Relaxed structures from a DFT study of these cases:
- bulk wurtzite Al0.67Sc0.33N; ordered alloy with zigzag chains of the rarer cation, stress-free
- bulk AlB2-type TiB2; stress-free
- a shorted capacitor of wurtzite Al0.67Sc0.33N (0001) between Ti-ended TiB2(0001) electrodes; 8 cation planes thick, ordered alloy with zigzag chains of the rarer cation, AlB2-type TiB2 strained to fit the film, abrupt single-domain model

They can include metastable forms, forms that only their symmetry keeps from distorting, and reference structures, such as a clean host or a free molecule. Many lattices were held, and may come from another functional. Learned potentials proposed many of the starting structures, and made any amorphous part.

A periodic stack of film and electrode (16 Al, 24 B, 24 N, 8 Sc and 16 Ti atoms), relaxed in r2SCAN+rVV10 with its third lattice vector free:
88
Lattice="5.6364 0 0 -2.8182 4.9051 0 -1.2367 2.4664 32.4698" pbc="T T T"
N 2.965 1.839 1.735
N 0.147 3.079 1.737
N 2.69 4.911 2.074
Sc -0.825 4.912 2.268
Al -0.922 1.7 2.435
Al 1.896 3.217 2.436
N -1.01 1.811 4.288
N 1.808 3.11 4.288
N -0.743 4.914 4.415
Sc 2.793 4.913 4.776
Al 2.855 1.68 4.912
Al 0.037 3.243 4.911
N 2.924 1.785 6.78
N 0.106 3.139 6.779
N 2.698 4.914 6.921
Sc -0.862 4.914 7.333
Al 4.709 1.682 7.389
Al 1.891 3.242 7.39
N 4.637 1.782 9.267
N 1.819 3.14 9.267
N -0.778 4.914 9.456
Sc 2.777 4.914 9.848
Al 2.855 1.689 9.889
Al 0.037 3.233 9.889
N 2.932 1.788 11.761
N 0.114 3.136 11.761
N 2.704 4.915 11.983
Sc -0.835 4.915 12.346
Al 4.706 1.702 12.396
Al 1.889 3.223 12.397
N 4.622 1.81 14.263
N 1.804 3.116 14.263
N -0.757 4.915 14.489
Sc 2.762 4.916 14.783
Al 2.859 1.703 14.917
Al 0.041 3.223 14.917
N 2.938 1.814 16.796
N 0.118 3.109 16.796
N 2.654 4.913 16.866
Sc -0.886 4.915 17.307
Al 4.719 1.659 17.426
Al 1.899 3.262 17.426
Ti 3.337 2.438 20.009
Ti 0.52 2.485 20.015
Ti 1.971 4.916 19.97
Ti -0.87 4.917 20.184
B 4.762 1.645 21.651
B 1.943 1.652 21.674
B -0.875 3.272 21.674
B 1.944 3.28 21.65
B 0.542 4.096 21.672
B 3.347 4.095 21.668
B -2.29 5.735 21.67
B 0.542 5.733 21.67
Ti 0.534 2.463 23.33
Ti 3.351 2.461 23.327
Ti -0.875 4.913 23.328
Ti 1.945 4.914 23.329
B -0.875 3.277 24.989
B 1.942 3.277 24.984
B 0.534 4.097 24.987
B 3.353 4.097 24.986
B -2.284 5.73 24.987
B 0.533 5.73 24.986
B -0.875 6.549 24.989
B 1.943 6.55 24.983
Ti 0.535 2.46 26.641
Ti 3.349 2.461 26.641
Ti -0.875 4.912 26.641
Ti 1.943 4.915 26.641
B -0.876 3.275 28.307
B 1.942 3.279 28.31
B 0.535 4.097 28.305
B 3.351 4.097 28.283
B -2.283 5.73 28.306
B 0.531 5.73 28.281
B -0.877 6.549 28.309
B 1.942 6.552 28.307
Ti 3.332 2.459 29.902
Ti -0.867 4.873 29.902
Ti 1.946 4.955 29.895
Ti 0.547 2.464 29.977
N 3.334 4.236 31.527
N 0.514 5.604 31.525
N 0.752 2.47 32.119
Sc 4.322 2.466 32.408
Al 1.571 4.134 32.358
Al -1.249 5.709 32.361
